Relaxed structures: R-3 ZnGeO3(0001) on R-3m MgAl2Se4(0001)

4 cells of ZnGeO3(0001) on 7 of MgAl2Se4(0001), with [11-20] along [41-50]; the film is strained by +3.2% and +3.2% in the plane and −2.1% along its normal. The learned potential PET-MAD placed the film on the substrate, for up to three pairs of terminations. DFT then relaxed up to 6 Å on each side of the interface, with the rest of the substrate held and the rest of the film rigid, and the same atoms of each slab alone.

The interface (28 Al, 32 Ge, 14 Mg, 96 O, 56 Se and 32 Zn atoms), relaxed in r2SCAN+rVV10:
258
Lattice="-1.9371 10.0654 0 -7.7483 -6.7102 0 0 0 56" pbc="T T F"
Se -7.745 -2.251 7.384
Se -3.871 -2.251 7.384
Se -5.808 1.104 7.384
Se -1.934 1.104 7.384
Se -7.745 4.459 7.384
Se -3.871 4.459 7.384
Se -1.934 7.814 7.384
Al -7.746 -4.488 8.443
Al -5.809 -1.133 8.443
Al -1.935 -1.133 8.443
Al -7.746 2.222 8.443
Al -3.872 2.222 8.443
Al -5.809 5.577 8.443
Al -1.935 5.577 8.443
Se -7.747 -4.474 10.727
Se -5.81 -1.119 10.727
Se -1.936 -1.119 10.727
Se -7.748 2.236 10.727
Se -3.873 2.236 10.727
Se -5.81 5.591 10.727
Se -1.936 5.591 10.727
Mg -7.748 -2.237 12.161
Mg -3.874 -2.237 12.161
Mg -5.811 1.118 12.161
Mg -1.937 1.118 12.161
Mg -7.748 4.473 12.161
Mg -3.874 4.473 12.161
Mg -1.937 7.829 12.161
Se -5.811 -3.355 13.593
Se -7.748 0 13.593
Se -3.874 0 13.593
Se 0 0 13.593
Se -5.811 3.355 13.593
Se -1.937 3.355 13.593
Se -3.874 6.71 13.593
Al -5.811 -3.355 15.878
Al -7.748 0 15.878
Al -3.874 0 15.878
Al 0 0 15.878
Al -5.811 3.355 15.878
Al -1.937 3.355 15.878
Al -3.874 6.71 15.878
Se -7.748 -2.237 16.93
Se -3.874 -2.237 16.93
Se -5.811 1.118 16.93
Se -1.937 1.118 16.93
Se -7.748 4.473 16.93
Se -3.874 4.473 16.93
Se -1.937 7.829 16.93
Se -5.811 -3.355 20.248
Se -7.748 0 20.248
Se -3.874 0 20.248
Se 0 0 20.248
Se -5.811 3.355 20.248
Se -1.937 3.355 20.248
Se -3.874 6.71 20.248
Al -7.748 -2.237 21.3
Al -3.874 -2.237 21.3
Al -5.811 1.118 21.3
Al -1.937 1.118 21.3
Al -7.748 4.473 21.3
Al -3.874 4.473 21.3
Al -1.937 7.829 21.3
Se -7.748 -2.237 23.585
Se -3.874 -2.237 23.585
Se -5.811 1.118 23.585
Se -1.937 1.118 23.585
Se -7.748 4.473 23.585
Se -3.874 4.473 23.585
Se -1.937 7.829 23.585
Mg -5.811 -3.355 25.018
Mg -7.748 0 25.018
Mg -3.874 0 25.018
Mg 0 0 25.018
Mg -5.811 3.355 25.018
Mg -1.937 3.355 25.018
Mg -3.874 6.71 25.018
Se -7.754 -4.472 26.438
Se -1.931 -1.124 26.429
Se -7.744 2.242 26.431
Se -5.809 -1.12 26.504
Se -3.872 2.231 26.454
Se -5.818 5.598 26.459
Se -1.926 5.597 26.459
Al -7.789 -4.496 28.72
Al -1.886 -1.143 28.709
Al -7.73 2.286 28.712
Al -3.854 2.264 28.743
Al -5.784 5.567 28.748
Al -1.949 5.592 28.747
Al -5.794 -1.103 28.796
Se -5.849 -3.392 29.782
Se -3.799 -0.01 29.776
Se -7.744 0.062 29.789
Se -9.671 3.353 29.786
Se -5.792 3.355 29.804
Se -1.933 3.371 29.809
Se -3.869 6.701 29.797
Zn -6.532 -3.901 32.48
Zn -7.54 1.076 32.519
Zn -2.718 -0.546 32.559
Zn -3.655 4.469 32.633
O -8.335 -3.326 32.837
O -1.283 0.696 32.815
O -9.328 1.712 32.813
O -6.135 2.345 32.844
O -3.285 2.603 32.821
O -8.119 4.298 32.806
O -5.461 5.076 32.812
O -2.228 5.725 32.807
O -4.255 7.67 32.844
O -5.135 -2.643 32.872
O -7.13 -0.764 32.869
O -4.508 0.029 32.887
Ge -9.467 3.355 33.738
Ge -8.495 -1.688 33.765
Ge -4.635 1.673 33.777
Ge -5.591 6.708 33.77
Ge -1.716 2.228 33.905
Ge -6.572 3.909 33.9
Ge -2.685 7.269 33.902
Ge -5.594 -1.128 33.972
O -7.956 -5.198 34.883
O -6.979 -2.088 34.931
O -4.067 -1.844 34.934
O -8.931 -0.156 34.889
O -5.738 0.554 34.936
O -3.087 1.281 34.891
O -7.946 2.963 34.88
O -5.049 3.212 34.878
O -1.873 3.896 34.872
O -6.696 5.566 34.888
O -4.052 6.294 34.872
O -2.819 8.937 34.881
Zn -6.56 -3.938 35.619
Zn -2.674 -0.559 35.631
Zn -7.546 1.123 35.625
Zn -3.658 4.466 35.648
Zn -8.49 -1.683 36.64
Zn -4.631 1.662 36.643
Zn -9.469 3.35 36.624
Zn -5.602 6.713 36.641
O -8.072 -3.525 37.337
O -5.473 -2.808 37.329
O -7.117 -0.395 37.331
O -4.198 -0.17 37.337
O -1.598 0.547 37.329
O -9.041 1.507 37.337
O -6.441 2.225 37.329
O -3.243 2.96 37.331
O -8.085 4.638 37.331
O -5.167 4.863 37.337
O -2.567 5.58 37.329
O -4.211 7.993 37.331
Ge -5.593 -1.126 38.216
Ge -1.719 2.229 38.216
Ge -6.561 3.906 38.216
Ge -2.687 7.262 38.216
Ge -6.562 -3.92 38.523
Ge -2.688 -0.564 38.523
Ge -7.531 1.113 38.523
Ge -3.657 4.468 38.523
O -7.957 -4.871 39.409
O -6.691 -2.235 39.404
O -4.083 -1.516 39.409
O -8.925 0.161 39.409
O -6.013 0.375 39.411
O -2.817 1.12 39.404
O -7.66 2.798 39.404
O -5.051 3.517 39.409
O -2.138 3.73 39.411
O -6.981 5.407 39.411
O -3.786 6.153 39.404
O -3.107 8.763 39.411
Zn -8.503 -1.684 40.116
Zn -4.629 1.671 40.116
Zn -9.471 3.349 40.116
Zn -5.597 6.704 40.116
Zn -5.597 -1.126 41.122
Zn -1.723 2.229 41.122
Zn -6.566 3.906 41.122
Zn -2.692 7.261 41.122
O -8.085 -3.191 41.83
O -5.167 -2.966 41.836
O -7.41 -0.571 41.828
O -4.211 0.164 41.83
O -1.293 0.389 41.836
O -9.054 1.842 41.83
O -6.136 2.067 41.836
O -3.535 2.784 41.828
O -8.378 4.462 41.828
O -5.18 5.197 41.83
O -2.261 5.422 41.836
O -4.504 7.817 41.828
Ge -6.561 -3.922 42.715
Ge -2.687 -0.567 42.715
Ge -7.53 1.11 42.715
Ge -3.656 4.466 42.715
Ge -8.499 -1.683 43.022
Ge -4.625 1.672 43.022
Ge -9.468 3.35 43.022
Ge -5.594 6.705 43.022
O -7.66 -5.031 43.902
O -5.051 -4.312 43.907
O -6.981 -2.421 43.909
O -3.786 -1.676 43.902
O -1.177 -0.957 43.907
O -8.628 0.002 43.902
O -6.02 0.721 43.907
O -3.107 0.934 43.909
O -7.949 2.612 43.909
O -4.754 3.357 43.902
O -2.146 4.076 43.907
O -4.075 5.967 43.909
Zn -5.595 -1.124 44.62
Zn -1.721 2.231 44.62
Zn -6.564 3.909 44.62
Zn -2.69 7.264 44.62
Zn -6.566 -3.918 45.592
Zn -2.692 -0.563 45.592
Zn -7.534 1.114 45.592
Zn -3.66 4.47 45.592
O -5.183 -2.65 46.35
O -1.309 0.706 46.35
O -6.152 2.383 46.35
O -2.277 5.738 46.35
O -8.356 -3.354 46.352
O -7.129 -0.717 46.351
O -4.482 0.001 46.352
O -9.325 1.679 46.352
O -3.255 2.638 46.351
O -8.098 4.315 46.351
O -5.45 5.034 46.352
O -4.223 7.67 46.351
Ge -8.505 -1.682 47.328
Ge -4.631 1.674 47.328
Ge -9.473 3.351 47.328
Ge -5.599 6.706 47.328
Ge -5.599 -1.122 47.49
Ge -1.725 2.233 47.49
Ge -6.567 3.911 47.49
Ge -2.693 7.266 47.49
O -7.986 -5.179 48.413
O -6.95 -2.061 48.411
O -4.112 -1.824 48.413
O -8.954 -0.146 48.413
O -5.736 0.518 48.411
O -3.075 1.294 48.411
O -7.918 2.971 48.411
O -5.08 3.209 48.413
O -1.862 3.873 48.411
O -6.705 5.551 48.411
O -4.044 6.326 48.411
O -2.831 8.906 48.411
Zn -6.567 -3.92 48.621
Zn -2.693 -0.565 48.621
Zn -7.536 1.112 48.621
Zn -3.661 4.468 48.621

The strained slab of R-3 ZnGeO3(0001) alone (32 Ge, 96 O and 32 Zn atoms), relaxed in r2SCAN+rVV10:
160
Lattice="-1.9371 10.0654 0 -7.7483 -6.7102 0 0 0 30.24" pbc="T T F"
Zn -6.55 -3.917 7.14
Zn -2.676 -0.562 7.14
Zn -7.517 1.116 7.139
Zn -3.643 4.471 7.14
O -8.348 -3.319 7.332
O -5.133 -2.657 7.335
O -7.138 -0.741 7.332
O -4.473 0.036 7.334
O -1.259 0.696 7.332
O -9.315 1.713 7.333
O -6.101 2.376 7.332
O -3.262 2.614 7.331
O -8.105 4.293 7.333
O -5.442 5.068 7.334
O -2.227 5.731 7.333
O -4.232 7.646 7.332
Ge -8.487 -1.681 8.253
Ge -4.612 1.676 8.254
Ge -9.455 3.353 8.254
Ge -5.582 6.707 8.254
Ge -5.582 -1.12 8.411
Ge -1.707 2.234 8.411
Ge -6.55 3.911 8.412
Ge -2.676 7.268 8.412
O -7.938 -5.186 9.395
O -6.955 -2.08 9.39
O -4.065 -1.83 9.392
O -8.904 -0.153 9.391
O -5.723 0.549 9.394
O -3.081 1.275 9.393
O -7.924 2.951 9.392
O -5.032 3.203 9.394
O -1.85 3.904 9.392
O -6.694 5.581 9.393
O -4.05 6.307 9.392
O -2.819 8.938 9.393
Zn -6.55 -3.916 10.144
Zn -2.676 -0.561 10.145
Zn -7.518 1.116 10.144
Zn -3.643 4.471 10.144
Zn -8.489 -1.677 11.127
Zn -4.614 1.679 11.128
Zn -9.457 3.356 11.128
Zn -5.583 6.711 11.127
O -8.06 -3.518 11.839
O -5.46 -2.801 11.831
O -7.104 -0.388 11.834
O -4.186 -0.163 11.839
O -1.586 0.555 11.831
O -9.028 1.515 11.839
O -6.428 2.232 11.831
O -3.23 2.968 11.834
O -8.073 4.645 11.834
O -5.154 4.87 11.839
O -2.554 5.587 11.831
O -4.198 8 11.834
Ge -5.58 -1.119 12.718
Ge -1.706 2.236 12.718
Ge -6.549 3.914 12.718
Ge -2.675 7.269 12.718
Ge -6.55 -3.912 13.025
Ge -2.675 -0.557 13.025
Ge -7.518 1.121 13.025
Ge -3.644 4.476 13.025
O -7.944 -4.864 13.911
O -6.679 -2.228 13.906
O -4.07 -1.509 13.911
O -8.913 0.169 13.911
O -6 0.382 13.913
O -2.805 1.127 13.906
O -7.647 2.805 13.906
O -5.039 3.524 13.911
O -2.126 3.737 13.913
O -6.968 5.415 13.913
O -3.773 6.16 13.906
O -3.094 8.77 13.913
Zn -8.49 -1.677 14.618
Zn -4.616 1.678 14.618
Zn -9.459 3.356 14.618
Zn -5.585 6.711 14.618
Zn -5.585 -1.119 15.624
Zn -1.71 2.236 15.624
Zn -6.553 3.914 15.624
Zn -2.679 7.269 15.624
O -8.073 -3.183 16.332
O -5.154 -2.959 16.338
O -7.397 -0.564 16.33
O -4.198 0.172 16.332
O -1.28 0.396 16.338
O -9.041 1.849 16.332
O -6.123 2.074 16.338
O -3.523 2.791 16.33
O -8.366 4.469 16.33
O -5.167 5.204 16.332
O -2.249 5.429 16.338
O -4.491 7.824 16.33
Ge -6.549 -3.915 17.217
Ge -2.675 -0.56 17.217
Ge -7.517 1.118 17.217
Ge -3.643 4.473 17.217
Ge -8.487 -1.676 17.524
Ge -4.612 1.68 17.524
Ge -9.455 3.357 17.524
Ge -5.581 6.712 17.524
O -7.647 -5.024 18.405
O -5.039 -4.305 18.41
O -6.968 -2.414 18.412
O -3.773 -1.668 18.405
O -1.165 -0.95 18.41
O -8.616 0.009 18.405
O -6.007 0.728 18.41
O -3.094 0.941 18.412
O -7.937 2.619 18.412
O -4.742 3.364 18.405
O -2.133 4.083 18.41
O -4.063 5.974 18.412
Zn -5.583 -1.117 19.123
Zn -1.709 2.238 19.123
Zn -6.551 3.916 19.123
Zn -2.677 7.271 19.123
Zn -6.553 -3.911 20.094
Zn -2.679 -0.556 20.094
Zn -7.522 1.122 20.094
Zn -3.647 4.477 20.094
O -8.343 -3.347 20.854
O -5.17 -2.642 20.852
O -7.116 -0.71 20.853
O -4.469 0.008 20.854
O -1.296 0.713 20.852
O -9.312 1.686 20.854
O -6.139 2.39 20.852
O -3.242 2.645 20.853
O -8.085 4.323 20.853
O -5.438 5.041 20.854
O -2.265 5.746 20.852
O -4.211 7.678 20.853
Ge -8.492 -1.674 21.83
Ge -4.618 1.681 21.83
Ge -9.461 3.359 21.83
Ge -5.587 6.714 21.83
Ge -5.586 -1.115 21.992
Ge -1.712 2.24 21.992
Ge -6.555 3.918 21.992
Ge -2.681 7.273 21.992
O -7.973 -5.172 22.915
O -6.937 -2.054 22.914
O -4.099 -1.817 22.915
O -8.942 -0.139 22.915
O -5.724 0.525 22.914
O -3.063 1.301 22.914
O -7.906 2.979 22.914
O -5.068 3.216 22.915
O -1.85 3.88 22.914
O -6.692 5.558 22.914
O -4.031 6.334 22.914
O -2.818 8.913 22.914
Zn -6.554 -3.913 23.123
Zn -2.68 -0.558 23.123
Zn -7.523 1.12 23.123
Zn -3.649 4.475 23.123
